Relaxed structures: CoAl(110) on Si-ended Ti3SiC2(0001) (312 MAX structure)

The metal film is strained to fit the substrate, and the learned potential PET-MAD placed it. DFT then relaxed the substrate's upper half and the film's two nearest planes, with the rest of the film rigid.

The interface (16 Al, 20 C, 16 Co, 10 Si and 30 Ti atoms), relaxed in r2SCAN+rVV10:
92
Lattice="-4.5923 2.6514 0 -1.5308 -7.9541 0 0 0 34.9596" pbc="T T F"
Ti -4.591 -6.186 5.5
Ti -1.53 -6.186 5.5
Ti -3.06 -3.534 5.5
Ti -4.591 -0.883 5.5
Ti -1.53 -0.883 5.5
C -3.061 -7.069 6.531
C -4.591 -4.418 6.531
C -1.53 -4.418 6.531
C -3.061 -1.767 6.531
C -4.591 0.885 6.531
Ti -6.122 -5.302 7.865
Ti -3.061 -5.302 7.865
Ti -4.591 -2.651 7.865
Ti -1.53 -2.651 7.865
Ti -3.061 0.001 7.865
C -4.592 -6.186 9.128
C -1.53 -6.186 9.128
C -3.061 -3.534 9.128
C -4.592 -0.883 9.128
C -1.53 -0.883 9.128
Ti -4.592 -4.418 10.231
Ti -1.531 -4.418 10.231
Ti -3.061 -1.767 10.231
Ti -4.592 0.884 10.231
Ti -1.531 0.884 10.231
Si -3.061 -5.303 12.272
Si -4.592 -2.651 12.272
Si -1.531 -2.651 12.272
Si -3.061 0 12.272
Si 0 0 12.272
Ti -4.593 -4.419 14.299
Ti -1.53 -4.418 14.301
Ti -3.062 -1.768 14.304
Ti -4.593 0.883 14.304
Ti -1.532 0.881 14.301
C -1.532 -6.187 15.407
C -3.062 -3.533 15.406
C -4.594 -0.882 15.413
C -1.534 -0.885 15.413
C -3.064 1.765 15.405
Ti -3.061 -5.304 16.667
Ti -4.597 -2.648 16.68
Ti -1.529 -2.648 16.692
Ti -3.064 -0.005 16.692
Ti -0.006 0.001 16.68
C -4.595 -4.418 17.94
C -1.529 -4.418 17.978
C -3.059 -1.752 17.994
C -4.605 0.873 17.994
C -1.531 0.881 17.977
Ti -4.595 -6.18 19.014
Ti -3.069 -3.537 19.014
Ti -1.559 -6.17 19.071
Ti -4.597 -0.909 19.105
Ti -1.513 -0.867 19.105
Si -3.254 -5.193 21.032
Si -5.795 -5.203 21.053
Si -4.514 -2.987 21.054
Si -0.933 -2.043 21.392
Si -3.286 -0.821 21.392
Co -1.729 -6.071 22.374
Co -4.121 -4.69 23.072
Al -1.992 -3.788 23.302
Co -2.202 -1.414 23.311
Co -4.467 -0.037 23.31
Al -2.306 0.969 23.301
Al -4.35 -2.382 23.441
Al -0.112 -0.343 23.441
Al -2.932 -5.376 25.288
Al -5.265 -4.029 25.336
Co -0.845 -4.349 25.438
Co -3.146 -3.068 25.373
Al -1.038 -2.051 25.389
Al -3.333 -0.725 25.389
Co -1.247 0.257 25.438
Co -3.507 1.609 25.372
Co -1.804 -6.028 27.431
Co -4.1 -4.702 27.431
Al -1.995 -3.708 27.431
Al -4.291 -2.382 27.431
Co -2.187 -1.388 27.431
Al -0.082 -0.393 27.431
Co -4.483 -0.062 27.431
Al -2.378 0.932 27.431
Al -2.952 -5.365 29.423
Co -0.847 -4.37 29.423
Al -5.248 -4.039 29.423
Co -3.143 -3.045 29.423
Al -1.038 -2.05 29.423
Al -3.335 -0.725 29.423
Co -1.23 0.269 29.423
Co -3.526 1.595 29.423

The substrate's slab alone (20 C, 10 Si and 30 Ti atoms), relaxed in r2SCAN+rVV10:
60
Lattice="-4.5923 2.6514 0 -1.5308 -7.9541 0 0 0 34.9596" pbc="T T F"
Ti -4.591 -6.186 5.5
Ti -1.53 -6.186 5.5
Ti -3.06 -3.534 5.5
Ti -4.591 -0.883 5.5
Ti -1.53 -0.883 5.5
C -3.061 -7.069 6.531
C -4.591 -4.418 6.531
C -1.53 -4.418 6.531
C -3.061 -1.767 6.531
C -4.591 0.885 6.531
Ti -6.122 -5.302 7.865
Ti -3.061 -5.302 7.865
Ti -4.591 -2.651 7.865
Ti -1.53 -2.651 7.865
Ti -3.061 0.001 7.865
C -4.592 -6.186 9.128
C -1.53 -6.186 9.128
C -3.061 -3.534 9.128
C -4.592 -0.883 9.128
C -1.53 -0.883 9.128
Ti -4.592 -4.418 10.231
Ti -1.531 -4.418 10.231
Ti -3.061 -1.767 10.231
Ti -4.592 0.884 10.231
Ti -1.531 0.884 10.231
Si -3.061 -5.303 12.272
Si -4.592 -2.651 12.272
Si -1.531 -2.651 12.272
Si -3.061 0 12.272
Si 0 0 12.272
Ti -3.059 -7.071 14.296
Ti -4.59 -4.418 14.297
Ti -1.527 -4.419 14.298
Ti -3.061 -1.769 14.296
Ti -4.59 0.885 14.298
C -4.59 -6.186 15.4
C -1.528 -6.185 15.407
C -3.059 -3.535 15.403
C -4.592 -0.882 15.405
C -1.53 -0.885 15.404
Ti -1.53 -7.945 16.681
Ti -3.054 -5.3 16.676
Ti -1.528 -2.652 16.687
Ti -4.597 -2.649 16.691
Ti -3.06 -0.008 16.679
C -4.587 -4.416 17.943
C -3.053 -7.067 17.972
C -1.527 -4.417 17.994
C -3.065 -1.754 17.959
C -4.596 0.873 17.964
Ti -4.589 -6.183 19.003
Ti -3.068 -3.525 19.039
Ti -1.551 -6.178 19.126
Ti -4.582 -0.905 19.099
Ti -1.502 -0.876 19.075
Si -3.397 -5.17 21.029
Si -5.813 -5.288 21.113
Si -4.531 -3.062 21.15
Si -3.057 -1.273 21.268
Si -0.764 -2.01 21.433

The substrate's slab alone (20 C, 10 Si and 30 Ti atoms), relaxed in r2SCAN+rVV10:
60
Lattice="-4.5923 2.6514 0 -1.5308 -7.9541 0 0 0 34.9596" pbc="T T F"
Ti -4.591 -6.186 5.5
Ti -1.53 -6.186 5.5
Ti -3.06 -3.534 5.5
Ti -4.591 -0.883 5.5
Ti -1.53 -0.883 5.5
C -3.061 -7.069 6.531
C -4.591 -4.418 6.531
C -1.53 -4.418 6.531
C -3.061 -1.767 6.531
C -4.591 0.885 6.531
Ti -6.122 -5.302 7.865
Ti -3.061 -5.302 7.865
Ti -4.591 -2.651 7.865
Ti -1.53 -2.651 7.865
Ti -3.061 0.001 7.865
C -4.592 -6.186 9.128
C -1.53 -6.186 9.128
C -3.061 -3.534 9.128
C -4.592 -0.883 9.128
C -1.53 -0.883 9.128
Ti -4.592 -4.418 10.231
Ti -1.531 -4.418 10.231
Ti -3.061 -1.767 10.231
Ti -4.592 0.884 10.231
Ti -1.531 0.884 10.231
Si -3.061 -5.303 12.272
Si -4.592 -2.651 12.272
Si -1.531 -2.651 12.272
Si -3.061 0 12.272
Si 0 0 12.272
Ti -4.592 -4.419 14.297
Ti -1.531 -4.419 14.297
Ti -3.062 -1.768 14.297
Ti -4.592 0.884 14.297
Ti -1.531 0.884 14.297
C -1.531 -6.186 15.407
C -3.062 -3.535 15.407
C -4.592 -0.884 15.407
C -1.531 -0.884 15.407
C -3.062 1.768 15.407
Ti -3.061 -5.303 16.686
Ti -4.592 -2.651 16.686
Ti -1.531 -2.651 16.686
Ti -3.061 0 16.686
Ti 0 0 16.686
C -4.592 -4.419 17.97
C -1.531 -4.419 17.97
C -3.062 -1.767 17.97
C -4.592 0.884 17.97
C -1.531 0.884 17.97
Ti -1.531 -6.186 19.074
Ti -3.062 -3.535 19.074
Ti -4.593 -0.884 19.074
Ti -1.531 -0.884 19.074
Ti -3.062 1.768 19.074
Si -3.063 -5.301 21.218
Si -4.594 -2.65 21.218
Si -1.532 -2.65 21.218
Si -3.063 0.002 21.218
Si -0.002 0.002 21.218

The strained film alone (16 Al and 16 Co atoms), relaxed in r2SCAN+rVV10:
32
Lattice="-4.5923 2.6514 0 -1.5308 -7.9541 0 0 0 34.9596" pbc="T T F"
Al -1.997 -3.437 23.243
Al -4.293 -2.112 23.243
Al -0.083 -0.123 23.243
Al -2.38 1.203 23.243
Co -1.805 -5.757 23.518
Co -4.102 -4.432 23.518
Co -2.188 -1.118 23.518
Co -4.484 0.208 23.518
Al -2.955 -5.096 25.458
Co -0.85 -4.102 25.468
Al -5.251 -3.77 25.458
Co -3.146 -2.776 25.468
Al -1.041 -1.782 25.458
Al -3.337 -0.456 25.458
Co -1.232 0.538 25.468
Co -3.529 1.864 25.468
Co -1.807 -5.76 27.498
Co -4.104 -4.434 27.498
Al -1.999 -3.44 27.498
Al -4.295 -2.114 27.498
Co -2.19 -1.12 27.498
Al -0.085 -0.126 27.498
Co -4.486 0.206 27.498
Al -2.381 1.2 27.498
Al -2.955 -5.097 29.491
Co -0.851 -4.103 29.491
Al -5.252 -3.771 29.491
Co -3.147 -2.777 29.491
Al -1.042 -1.783 29.491
Al -3.338 -0.457 29.491
Co -1.233 0.537 29.491
Co -3.529 1.863 29.491
